Tetragonal V2Te from first principles

This crystal was derived from Ta2Te (P4/nmm; itself a constructed crystal) by replacing Ta by V.

Method
r2SCAN+D3(BJ): meta-GGA DFT (our DFT code), gave the structure
HSE06+D3(BJ): hybrid DFT (our DFT code), relaxed for itself
rVV10: plane-wave DFT (our DFT code), relaxed for itself

Computing times, on virtual CPUs of a shared AMD EPYC server
Method | k-points | One run
r2SCAN+D3(BJ) (our DFT code) | 10×10×3 | 28 s on 1 CPU
r2SCAN+D3(BJ) (VASP) | 10×10×3 | not given
rVV10 (our DFT code) | 10×10×3 | 20 s on 1 CPU
r2SCAN+rVV10 (VASP) | 10×10×3 | not given
HSE06+D3(BJ) (our DFT code) | 8×8×3 | 48 s on 2 CPUs
RPA@r2SCAN (VASP) | n/a | not given
PBEsol+DMFT (w2dynamics) | 12×12×4 | not given
One run is the wall time to compute the 6-atom cell from scratch, at fixed geometry with those k-points, plus any analysis of its bands, orbitals and charges, which differs between methods. The RPA's time for a cell covers about twenty starts of its program, on the primitive cell and several k-meshes, which count as one run. DMFT's k-points and times are for primitive cells, which can have fewer atoms, and one run covers its bands and all the iterations of its loop.

HSE06+D3(BJ) (our DFT code): In tests on layered crystals, this functional made a layer's own lattice about 1% too small, and put the layers about 3% too close. HSE06+D3(BJ) tends to make a metal's bands too wide and its moments too large, so a GGA is often nearer to measurement. The density of states is a broadened average over interpolated bands, and can be 20% or more from the value at the Fermi level itself.

Structure
The crystal is tetragonal (P4/nmm). Its primitive cell in extended XYZ format, in Å:
6
Lattice="3.2132 0 0 0 3.2132 0 0 0 10.3613" pbc="T T T"
Te 1.607 0 3.537
Te 0 1.607 6.824
V 1.607 0 0.698
V 0 1.607 9.664
V 1.607 0 8.371
V 0 1.607 1.99

Properties
Property | r2SCAN+D3(BJ) | HSE06+D3(BJ) | rVV10
Formation energy (eV/atom) | −0.179 | −0.236 | −0.094
Volume per atom (Å³) | 17.83 | 16.39 | 18.81
Bulk modulus (GPa) | n/a | n/a | 66
Density of states at E_F (states/eV per atom) | 0.83 | 0.56 | 0.91
Shear modulus (GPa) | n/a | n/a | 26
Highest phonon at Γ (cm⁻¹) | 314 | n/a | 298

It has no band gap in r2SCAN+D3(BJ), and the states at the Fermi level are mainly V d. It has none in HSE06+D3(BJ) either. Dynamical mean-field theory (PBEsol+DMFT in w2dynamics; U = 4.9 eV and J = 0.64 eV on V d; a static U of 2 eV on Te p) describes the paramagnet at 600 K. Such results depend on U and J, and some true Mott insulators stay metals. The paramagnet is a Fermi liquid. It has a mass enhancement of 1.3 and no large unscreened d moment.

Stability
At 0 K, r2SCAN+D3(BJ) finds no imaginary vibration at the zone centre, though HSE06+D3(BJ) finds a vibration that is very soft or unstable. The RPA's numerical error is about 5 meV per atom in a crystal with a clear gap and 15 in one without, or at times three times that, so it doesn't resolve smaller differences. In RPA@r2SCAN (VASP), at the r2SCAN+D3(BJ) geometry, this crystal's formation energy from the elements is −0.200 eV/atom.